Relaxed crystal structures

Zn3BeTe4 (P-43m), relaxed in HSEsol:
{"group": "P-43m", "cell": {"a": 5.952}, "sites": [["Zn", "3c", 0, 0.5, 0.5], ["Be", "1a", 0, 0, 0], ["Te", "4e", 0.2385, 0.2385, 0.2385]]}

MgHg3Te4 (P-43m), relaxed in HSEsol:
{"group": "P-43m", "cell": {"a": 6.46}, "sites": [["Mg", "1a", 0, 0, 0], ["Hg", "3c", 0, 0.5, 0.5], ["Te", "4e", 0.2484, 0.2484, 0.2484]]}

Cd3ZnS4 (P-43m), relaxed in HSEsol:
{"group": "P-43m", "cell": {"a": 5.701}, "sites": [["Cd", "3c", 0, 0.5, 0.5], ["Zn", "1a", 0, 0, 0], ["S", "4e", 0.2376, 0.2376, 0.2376]]}

MgZn3S4 (P-43m), relaxed in HSEsol:
{"group": "P-43m", "cell": {"a": 5.431}, "sites": [["Mg", "1a", 0, 0, 0], ["Zn", "3c", 0, 0.5, 0.5], ["S", "4e", 0.2564, 0.2564, 0.2564]]}

CdZn3Se4 (P-43m), relaxed in HSEsol:
{"group": "P-43m", "cell": {"a": 5.741}, "sites": [["Cd", "1a", 0, 0, 0], ["Zn", "3c", 0, 0.5, 0.5], ["Se", "4e", 0.2609, 0.2609, 0.2609]]}

ZnS (F-43m), relaxed in HSEsol:
{"group": "F-43m", "cell": {"a": 5.364}, "sites": [["Zn", "4a", 0, 0, 0], ["S", "4c", 0.25, 0.25, 0.25]]}

MgS (F-43m), relaxed in HSEsol:
{"group": "F-43m", "cell": {"a": 5.635}, "sites": [["Mg", "4a", 0, 0, 0], ["S", "4c", 0.25, 0.25, 0.25]]}
